Relaxed point defects in LiTlZn4Mg2S8 (P-4)

Each is one defect in a periodic cell, named by the atoms that it adds and removes. Nearby atoms may have rearranged, and its site needn't be the most stable one. Unless it was free, the lattice is the bulk crystal's, which may come from another functional.

Zn in place of one Tl atom (Li4Mg8S32Tl3Zn17, charge -1), relaxed in r2SCAN+rVV10:
64
Lattice="11.0154 0 0 0 11.0154 0 0 0 11.0793" pbc="T T T"
Li 0.045 0.045 0.031
Li 5.463 5.471 0.037
S 1.453 1.363 1.393
S 4.053 4.15 1.391
S 6.863 1.276 1.504
S 9.655 4.238 1.5
S 1.342 6.791 1.497
S 6.86 6.779 1.503
S 4.158 9.735 1.496
S 9.656 9.759 1.499
Zn 2.729 0.056 2.79
Mg 0.06 2.73 2.797
Mg 5.45 2.792 2.797
Zn 2.776 5.452 2.79
Zn 8.259 0.014 2.87
Zn 8.257 5.493 2.866
Mg 0.006 8.278 2.862
Mg 5.505 8.266 2.868
S 4.094 1.336 4.219
S 9.62 1.346 4.223
S 1.419 4.173 4.228
S 6.907 4.164 4.231
S 4.081 6.826 4.214
S 9.606 6.838 4.231
S 1.429 9.702 4.222
S 6.924 9.688 4.248
Zn 0.017 0.009 5.539
Zn 5.5 0.02 5.544
Zn 2.76 2.754 5.531
Zn 8.265 2.751 5.539
Zn 0.012 5.494 5.54
Zn 5.495 5.503 5.538
Zn 2.761 8.264 5.53
Zn 8.27 8.259 5.531
S 1.345 1.42 6.845
S 4.169 4.093 6.848
S 1.354 6.911 6.848
S 6.844 6.932 6.836
S 9.682 9.6 6.838
S 6.824 1.439 6.863
S 9.697 4.08 6.858
S 4.157 9.624 6.856
Mg 8.244 -0.001 8.21
Mg 8.262 5.501 8.21
Zn 0.019 8.261 8.202
Zn 5.499 8.272 8.204
Mg 2.776 0.062 8.287
Zn 5.449 2.738 8.287
Zn 0.063 2.776 8.272
Mg 2.722 5.446 8.277
S 9.749 1.33 9.565
S 6.784 4.17 9.591
S 4.254 6.852 9.564
S 9.763 6.852 9.568
S 1.263 9.659 9.585
S 6.759 9.67 9.592
S 4.145 1.458 9.684
S 1.353 4.058 9.683
Li 5.451 0.055 11.072
Tl 8.273 2.739 11.065
Zn 2.751 2.759 11.078
Li 0.036 5.465 11.062
Tl 2.766 8.248 11.068
Tl 8.27 8.255 11.068

Tl in place of one S atom (Li4Mg8S31Tl5Zn16, charge +1), loosely relaxed in r2SCAN+rVV10:
64
Lattice="11.0154 0 0 0 11.0154 0 0 0 11.0793" pbc="T T T"
Li 5.359 5.306 0.03
S 3.915 3.991 1.4
S 6.838 6.759 1.365
S 4.161 9.731 1.442
S 6.867 1.255 1.48
S 1.358 6.756 1.473
S 9.721 9.799 1.471
S 9.75 4.142 1.568
Tl 1.002 1.702 2.668
Mg 5.448 2.772 2.746
Zn 8.224 5.562 2.671
Zn 2.782 5.415 2.758
Mg 0.011 8.238 2.799
Mg 5.546 8.221 2.786
Zn 8.25 11.012 2.825
Zn 3.114 10.608 3.207
Mg 9.995 3.718 3.975
S 6.968 4.149 4.14
S 4.114 6.788 4.138
S 9.62 6.779 4.178
S 6.946 9.64 4.189
S 4.127 1.327 4.262
S 9.503 1.315 4.317
S 1.398 4.222 4.302
S 1.388 9.614 4.274
Zn 5.555 5.515 5.472
Zn 2.833 8.166 5.507
Zn 8.271 8.225 5.505
Zn 5.558 10.946 5.547
Zn 8.023 2.642 5.609
Zn 2.758 2.762 5.596
Zn 10.996 11.01 5.599
Zn 0.117 5.689 5.655
S 9.657 4.077 6.671
S 1.344 1.393 6.826
S 4.24 4.103 6.779
S 6.879 6.9 6.807
S 4.212 9.522 6.788
S 9.681 9.548 6.834
S 6.783 1.344 6.915
S 1.432 6.986 6.921
Zn 0.019 2.816 8.135
Zn 5.496 2.791 8.248
Mg 2.822 5.446 8.233
Mg 8.306 5.497 8.185
Zn 5.558 8.234 8.2
Mg 2.849 10.997 8.158
Mg 8.282 10.979 8.23
Zn 0.025 8.285 8.252
S 4.306 1.325 9.472
S 9.769 1.385 9.515
S 1.241 4.185 9.457
S 6.834 4.168 9.577
S 4.317 6.823 9.569
S 9.807 6.826 9.572
S 1.332 9.679 9.564
S 6.779 9.655 9.59
Li 0.003 -0.001 10.956
Li 5.496 0.062 11.024
Tl 2.266 2.158 10.957
Tl 2.756 8.16 11.008
Tl 8.316 8.264 11.006
Tl 8.276 2.724 11.071
Li 0.058 5.42 11.061

Tl in place of one S atom (Li4Mg8S31Tl5Zn16, charge +3), relaxed in r2SCAN+rVV10:
64
Lattice="11.0154 0 0 0 11.0154 0 0 0 11.0793" pbc="T T T"
Li 5.56 0.015 0.028
Tl 8.22 2.754 0.015
Li 5.516 5.503 0.032
Li 0.016 5.561 0.026
Tl 2.812 8.153 0.034
Tl 8.118 8.103 0.054
Tl 0.758 0.66 0.691
S 9.707 9.774 1.43
S 6.878 1.266 1.517
S 9.635 4.304 1.461
S 1.358 6.777 1.529
S 4.131 9.802 1.487
S 4.137 4.238 1.565
S 6.785 6.75 1.591
Zn 8.29 0.007 2.847
Mg 5.561 2.751 2.889
Zn 8.266 5.534 2.925
Zn 2.753 5.574 2.918
Mg 5.513 8.34 2.911
Mg 11.007 8.267 2.858
Mg 10.729 3.123 3.188
Zn 3.031 10.73 3.214
S 9.627 1.32 4.239
S 4.101 1.377 4.269
S 1.474 4.223 4.303
S 6.943 4.192 4.259
S 4.124 6.872 4.251
S 9.617 6.868 4.263
S 1.376 9.678 4.284
S 6.984 9.713 4.251
Zn 5.558 0.014 5.547
Zn 8.282 2.785 5.542
Zn 0.022 0.048 5.605
Zn 2.775 2.782 5.608
Zn 5.552 5.548 5.566
Zn 0.016 5.558 5.59
Zn 2.799 8.262 5.564
Zn 8.291 8.288 5.584
S 6.841 1.485 6.813
S 4.221 9.612 6.839
S 1.373 1.434 6.88
S 4.196 4.134 6.862
S 9.707 4.1 6.859
S 1.363 6.973 6.861
S 6.886 6.952 6.87
S 9.701 9.66 6.912
Mg 2.802 0.001 8.194
Mg 8.21 0.102 8.162
Zn 0.028 2.763 8.197
Zn 5.56 2.821 8.187
Mg 8.307 5.541 8.235
Mg 2.789 5.572 8.201
Zn 0.051 8.28 8.181
Zn 5.575 8.307 8.215
S 4.331 1.332 9.557
S 9.808 1.341 9.629
S 1.256 4.212 9.581
S 6.798 4.188 9.606
S 4.312 6.873 9.586
S 9.792 6.94 9.615
S 6.851 9.696 9.618
S 1.334 9.71 9.661
Li 10.001 9.956 10.092
Tl 3.067 3.047 10.793

Tl in place of one S atom (Li4Mg8S31Tl5Zn16, charge +2, atomic moments summing to 0.6 μB), loosely relaxed in r2SCAN+rVV10:
64
Lattice="11.0154 0 0 0 11.0154 0 0 0 11.0793" pbc="T T T"
Li 11.008 5.456 0.012
S 6.834 6.778 1.382
S 4.131 9.722 1.444
S 6.865 1.232 1.485
S 4.076 4.139 1.466
S 1.35 6.731 1.479
S 9.701 9.761 1.484
S 9.724 4.131 1.559
Tl 0.876 1.797 2.414
Zn 8.203 5.565 2.683
Mg 5.506 2.741 2.798
Zn 2.765 5.464 2.813
Mg 0.011 8.223 2.809
Mg 5.529 8.233 2.806
Zn 8.257 10.996 2.833
Zn 3.073 10.622 3.19
Mg 9.937 3.748 3.98
S 4.104 1.325 4.239
S 1.386 4.14 4.234
S 7.001 4.129 4.177
S 4.108 6.798 4.178
S 9.621 6.758 4.182
S 6.946 9.643 4.197
S 9.564 1.315 4.271
S 1.374 9.628 4.269
Zn 5.554 5.497 5.488
Zn 2.816 8.193 5.525
Zn 8.268 8.216 5.508
Zn 5.539 10.937 5.536
Zn 8.069 2.603 5.639
Zn 2.752 2.738 5.584
Zn 0.12 5.653 5.627
Zn 11 11.006 5.603
S 9.678 4.06 6.693
S 1.349 1.389 6.84
S 4.225 4.074 6.786
S 6.872 6.893 6.81
S 4.201 9.538 6.807
S 9.681 9.542 6.83
S 6.78 1.32 6.916
S 1.414 6.961 6.902
Zn 0.018 2.776 8.145
Zn 5.495 2.763 8.236
Mg 2.827 5.46 8.209
Mg 8.293 5.485 8.179
Zn 5.555 8.233 8.195
Zn 0.013 8.269 8.24
Mg 2.806 10.974 8.179
Mg 8.292 10.966 8.236
S 4.295 1.291 9.516
S 9.779 1.38 9.539
S 1.209 4.211 9.482
S 6.823 4.138 9.564
S 4.31 6.816 9.557
S 9.789 6.819 9.562
S 1.328 9.644 9.578
S 6.777 9.651 9.585
Tl 2.625 2.603 10.947
Li 10.898 10.874 10.891
Tl 2.758 8.133 11.021
Tl 8.305 8.256 11.001
Li 5.511 0.004 11.063
Tl 8.251 2.705 11.071
Li 5.464 5.396 11.061

Zn in place of one Li atom (Li7Mg16S64Tl8Zn33, charge +1), relaxed in r2SCAN+rVV10:
128
Lattice="-11.0154 -11.0154 0 11.0154 -11.0154 0 0 -11.0154 11.0793" pbc="T T T"
Li 0.002 -16.51 0.001
Li 5.509 -16.527 0.009
Tl -2.746 -13.752 0.005
Zn -11.012 -11.014 0
Li -5.49 -11.022 0.002
Li 0.001 -11.02 0.001
Li 5.492 -11.017 0.002
Tl 2.749 -8.252 0.005
Li -0.001 -5.53 0.001
Tl -2.802 -19.206 0.056
Tl -8.209 -13.815 0.057
S 1.357 -20.769 1.435
S 9.677 -12.279 1.445
S -1.335 -17.771 1.514
S 4.159 -17.792 1.522
S -4.15 -15.261 1.488
S 1.359 -15.255 1.491
S 6.87 -15.256 1.507
S -6.843 -12.274 1.51
S -1.344 -12.277 1.508
S 4.16 -12.278 1.508
S -4.147 -9.754 1.493
S 1.356 -9.754 1.492
S 6.855 -9.757 1.495
S -1.346 -6.776 1.507
S 4.162 -6.769 1.503
S 1.347 -4.263 1.5
Mg 0.012 -24.8 2.864
Zn 2.754 -22.057 2.871
Zn -2.749 -21.999 2.866
Mg -5.52 -19.28 2.875
Mg -0.004 -19.278 2.863
Mg 5.522 -19.297 2.867
Zn -8.257 -16.537 2.881
Zn -2.756 -16.503 2.879
Zn 2.746 -16.507 2.87
Zn 8.274 -16.532 2.871
Mg -5.489 -13.782 2.875
Mg 0.005 -13.773 2.861
Mg 5.501 -13.767 2.867
Zn -2.748 -11.012 2.866
Zn 2.751 -11.012 2.865
Mg 0.003 -8.275 2.861
S 1.406 -23.365 4.227
S -1.41 -20.694 4.234
S 4.069 -20.698 4.225
S -4.09 -17.856 4.231
S 1.416 -17.86 4.228
S 6.926 -17.857 4.234
S -6.929 -15.186 4.239
S -1.416 -15.177 4.247
S 4.088 -15.186 4.242
S 9.597 -15.182 4.237
S -4.087 -12.342 4.238
S 1.417 -12.349 4.236
S 6.944 -12.345 4.215
S -1.42 -9.679 4.244
S 4.084 -9.686 4.246
S 1.412 -6.851 4.24
Zn -2.753 -24.779 5.543
Zn 2.75 -24.785 5.54
Zn -0.002 -22.03 5.548
Zn 5.5 -22.03 5.534
Zn -8.259 -19.275 5.544
Zn -2.754 -19.27 5.538
Zn 2.748 -19.275 5.543
Zn -5.509 -16.523 5.538
Zn -0.001 -16.517 5.541
Zn 5.507 -16.523 5.536
Zn -2.761 -13.765 5.543
Zn 2.751 -13.763 5.536
Zn -0.001 -11.015 5.53
Zn 5.514 -11.016 5.533
Zn -2.754 -8.261 5.538
Zn -0.002 -5.513 5.541
S 1.325 -26.119 6.837
S -1.334 -23.448 6.842
S 4.164 -23.443 6.838
S -4.165 -20.62 6.834
S 1.333 -20.614 6.839
S 6.843 -20.615 6.844
S -6.841 -17.942 6.848
S -1.326 -17.945 6.839
S 4.174 -17.941 6.84
S -4.176 -15.106 6.845
S 6.841 -15.107 6.837
S 4.172 -12.432 6.846
S 1.334 -9.61 6.848
S 9.685 -17.958 6.859
S 1.33 -15.09 6.856
S -1.335 -12.425 6.85
Zn -0.003 -24.785 8.213
Mg -2.751 -22.032 8.219
Mg 2.748 -22.029 8.219
Zn -5.493 -19.28 8.198
Zn -0.003 -19.285 8.213
Zn 5.491 -19.291 8.207
Mg -8.259 -16.507 8.205
Mg -2.76 -16.54 8.204
Mg 2.742 -16.535 8.211
Mg 8.271 -16.512 8.211
Zn -5.528 -13.776 8.199
Zn -0.03 -13.774 8.208
Zn 5.519 -13.764 8.205
Mg -2.763 -11.024 8.212
Mg 2.76 -11.01 8.214
Zn 0.026 -8.267 8.208
S 1.253 -28.882 9.572
S -1.267 -26.185 9.585
S 4.241 -26.187 9.591
S -4.244 -23.385 9.575
S 1.258 -23.382 9.573
S 6.75 -23.372 9.566
S -6.759 -20.692 9.578
S -1.266 -20.682 9.585
S 4.236 -20.678 9.587
S 9.747 -20.685 9.64
S -4.25 -17.877 9.578
S 1.259 -17.879 9.573
S 6.772 -17.88 9.557
S -1.261 -15.184 9.581
S 4.236 -15.17 9.569
S 1.257 -12.365 9.634
Tl -8.201 -19.213 11.021
Tl -2.809 -13.806 11.021
Tl 2.752 -24.764 11.076
Tl -2.749 -19.27 11.076
Li 5.51 -16.529 11.073

Li in place of one Mg atom (Li9Mg15S64Tl8Zn32, charge -1), relaxed in r2SCAN+rVV10:
128
Lattice="-11.0154 -11.0154 0 11.0154 -11.0154 0 0 -11.0154 11.0793" pbc="T T T"
Li 0.004 -22.019 0.011
Li -0.003 -16.542 0.01
Tl -2.757 -13.77 0
Tl 2.751 -13.762 0.013
Tl -8.257 -13.742 0.001
Tl 8.269 -13.748 0.012
Li 0.002 -11.023 0.001
Li 5.518 -11.013 0
Li -5.514 -5.519 0
Li 0 -5.509 0.001
Tl 2.696 -19.312 0.068
Tl -2.691 -19.211 0.069
S 1.313 -20.776 1.521
S -1.299 -17.775 1.541
S 4.159 -17.789 1.498
S -4.157 -15.256 1.497
S 1.362 -15.264 1.499
S 6.861 -15.262 1.49
S -6.85 -12.28 1.512
S -1.346 -12.286 1.507
S 4.17 -12.276 1.506
S 9.667 -12.276 1.516
S -4.152 -9.75 1.497
S 1.36 -9.75 1.492
S 6.872 -9.748 1.482
S -1.348 -6.775 1.508
S 4.163 -6.774 1.511
S 1.358 -4.239 1.492
Zn 2.727 -22.001 2.846
Zn -2.727 -16.541 2.846
Mg 0.007 -24.782 2.868
Zn -2.737 -21.987 2.894
Mg -5.486 -19.291 2.859
Li 0.004 -19.284 2.865
Mg 5.492 -19.28 2.861
Zn 2.739 -16.56 2.893
Zn -8.26 -16.516 2.865
Zn 8.259 -16.518 2.868
Mg -5.506 -13.776 2.864
Mg 0 -13.79 2.866
Mg 5.512 -13.779 2.868
Zn -2.752 -11.016 2.865
Zn 2.76 -11.014 2.868
Mg 0.004 -8.271 2.862
S 1.416 -23.361 4.239
S -1.401 -20.671 4.214
S 4.082 -20.692 4.243
S -4.086 -17.858 4.232
S 1.393 -17.878 4.202
S 6.924 -17.859 4.234
S -6.93 -15.185 4.246
S -1.421 -15.187 4.248
S 4.089 -15.185 4.243
S 9.595 -15.186 4.244
S 6.921 -12.351 4.234
S -4.09 -12.349 4.236
S 1.416 -12.35 4.233
S -1.419 -9.679 4.242
S 4.088 -9.676 4.242
S 1.416 -6.841 4.233
Zn -0.002 -27.536 5.544
Zn -2.759 -24.775 5.546
Zn 2.744 -24.775 5.54
Zn -5.503 -22.03 5.543
Zn -0.032 -21.994 5.504
Zn 5.498 -22.023 5.531
Zn -8.262 -19.273 5.545
Zn -2.722 -19.302 5.509
Zn 8.257 -19.273 5.546
Zn 2.715 -19.244 5.508
Zn 0.026 -16.56 5.504
Zn -5.5 -16.53 5.53
Zn 5.499 -16.524 5.543
Zn -2.75 -13.771 5.54
Zn 2.753 -13.772 5.545
Zn 0 -11.018 5.544
S 1.339 -26.128 6.849
S 4.177 -23.45 6.844
S -1.33 -23.447 6.843
S -4.178 -20.609 6.844
S 1.333 -20.616 6.839
S 6.838 -20.618 6.841
S -6.839 -17.938 6.843
S -1.335 -17.94 6.844
S 4.175 -17.947 6.846
S 9.681 -17.941 6.847
S -4.178 -15.107 6.841
S 1.328 -15.109 6.838
S 6.842 -15.11 6.846
S 4.171 -12.431 6.849
S 1.333 -9.599 6.843
S -1.339 -12.428 6.853
Zn -0.005 -24.786 8.21
Mg -2.756 -22.029 8.207
Mg 2.747 -22.026 8.207
Zn -5.519 -19.288 8.22
Zn -0.002 -19.281 8.197
Zn 5.513 -19.274 8.219
Mg -8.261 -16.536 8.231
Mg -2.75 -16.527 8.208
Mg 2.752 -16.524 8.206
Mg 8.253 -16.533 8.229
Zn -5.509 -13.774 8.214
Zn 0 -13.778 8.21
Zn 5.504 -13.773 8.214
Mg -2.753 -10.999 8.231
Mg 2.759 -11.005 8.229
Zn -0.002 -8.264 8.231
S 1.273 -28.9 9.581
S -1.265 -26.189 9.583
S 4.24 -26.184 9.586
S -4.242 -23.384 9.574
S 1.266 -23.385 9.572
S 6.771 -23.385 9.572
S -6.788 -20.665 9.597
S -1.269 -20.681 9.586
S 4.238 -20.683 9.582
S 9.737 -20.667 9.594
S -4.245 -17.873 9.57
S 1.261 -17.875 9.573
S 6.78 -17.891 9.585
S -1.273 -15.171 9.585
S 4.233 -15.171 9.586
S 1.257 -12.366 9.572
Li -5.514 -22.03 11.076
Tl -2.758 -19.268 11.076
Tl 2.761 -19.26 11.075
Li 5.514 -16.531 11.075

Li in place of one Zn atom (Li9Mg16S64Tl8Zn31, charge -1), relaxed in r2SCAN+rVV10:
128
Lattice="-11.0154 -11.0154 0 11.0154 -11.0154 0 0 -11.0154 11.0793" pbc="T T T"
Tl -2.744 -19.257 0.007
Tl 2.754 -19.264 0.034
Li 0.004 -16.53 0.008
Li 5.505 -16.528 0.008
Tl -2.754 -13.757 0
Tl 8.264 -13.757 0
Li -11.012 -11.019 0.008
Li -5.512 -11.016 0.008
Tl -2.763 -8.257 0.008
S 1.355 -20.775 1.503
S -1.341 -17.793 1.514
S 4.161 -17.776 1.516
S -4.153 -15.261 1.489
S 6.867 -15.259 1.495
S 1.359 -15.246 1.485
S -6.857 -12.294 1.499
S -1.346 -12.277 1.504
S 4.166 -12.277 1.504
S 9.668 -12.281 1.511
S 6.866 -9.754 1.489
S -4.158 -9.746 1.502
S 1.363 -9.745 1.487
S -1.346 -6.771 1.503
S 4.156 -6.779 1.502
S 1.353 -4.247 1.49
Mg 0.011 -24.79 2.865
Zn -2.751 -22.021 2.871
Zn 2.784 -22.016 2.892
Mg -5.504 -19.287 2.856
Mg 0.027 -19.269 2.895
Mg 5.486 -19.295 2.894
Zn -8.261 -16.52 2.861
Zn -2.749 -16.519 2.864
Zn 2.724 -16.529 2.892
Zn 8.262 -16.527 2.87
Mg -5.504 -13.774 2.863
Mg 0.001 -13.779 2.861
Mg 5.504 -13.78 2.864
Zn -2.759 -11.012 2.866
Zn 2.756 -11.011 2.86
Mg 0.004 -8.268 2.856
S 1.411 -23.368 4.234
S -1.422 -20.7 4.243
S 4.117 -20.728 4.226
S -4.094 -17.859 4.23
S 6.927 -17.85 4.235
S 1.391 -17.821 4.223
S -6.93 -15.188 4.24
S -1.435 -15.173 4.237
S 4.093 -15.181 4.241
S 9.596 -15.184 4.237
S -4.077 -12.363 4.231
S 6.924 -12.352 4.229
S 1.418 -12.347 4.231
S -1.418 -9.676 4.238
S 4.088 -9.679 4.243
S 1.415 -6.841 4.235
Zn -2.756 -24.781 5.544
Zn 2.75 -24.77 5.543
Zn -8.264 -19.274 5.542
Zn -2.744 -19.273 5.541
Li 2.747 -19.281 5.546
Zn 8.248 -19.274 5.542
Zn -5.505 -16.52 5.536
Zn 0.003 -16.529 5.505
Zn 11.011 -16.519 5.54
Zn -2.756 -13.766 5.541
Zn 2.752 -13.777 5.541
Zn -5.515 -11.007 5.506
Zn -0.005 -11.019 5.536
Zn 5.509 -11.019 5.54
Zn 0.005 -22.026 5.573
Zn 5.498 -16.529 5.572
S 1.334 -26.126 6.845
S 4.179 -23.449 6.844
S -4.177 -20.614 6.843
S 6.844 -20.619 6.842
S -6.841 -17.939 6.843
S -1.338 -17.936 6.845
S 9.683 -17.942 6.847
S -4.174 -15.108 6.846
S 1.327 -15.105 6.84
S 6.853 -15.093 6.846
S -1.336 -12.432 6.849
S 4.171 -12.43 6.848
S 1.331 -9.601 6.84
S -1.349 -23.463 6.851
S 1.295 -20.643 6.859
S 4.205 -17.912 6.856
Zn -0.003 -24.785 8.216
Mg -2.754 -22.032 8.219
Mg 2.737 -22.008 8.188
Zn -5.511 -19.281 8.218
Zn 0.004 -19.311 8.191
Zn 5.494 -19.25 8.187
Mg -8.261 -16.523 8.224
Mg -2.753 -16.531 8.214
Mg 2.766 -16.545 8.186
Mg 8.257 -16.522 8.219
Zn -5.518 -13.772 8.208
Zn 0.005 -13.775 8.208
Zn 5.505 -13.777 8.215
Mg -2.758 -11.007 8.215
Mg 2.75 -11.015 8.224
Zn -0.002 -8.266 8.219
S 1.267 -28.896 9.58
S -1.268 -26.189 9.591
S 4.241 -26.187 9.59
S -4.251 -23.381 9.58
S 1.265 -23.379 9.569
S 6.769 -23.385 9.57
S -6.784 -20.674 9.591
S -1.284 -20.679 9.597
S 4.25 -20.683 9.576
S 9.75 -20.684 9.589
S -4.251 -17.872 9.577
S 1.25 -17.874 9.564
S 6.782 -17.879 9.583
S -1.268 -15.172 9.581
S 4.234 -15.178 9.579
S 1.258 -12.368 9.578
Tl 2.756 -19.265 11.045
Tl -8.252 -24.779 11.075
Tl 2.747 -24.765 11.076
Li 0.003 -22.032 11.076
Li 5.509 -22.033 11.075
Li 0.001 -16.531 11.074
Li 5.506 -16.531 11.075
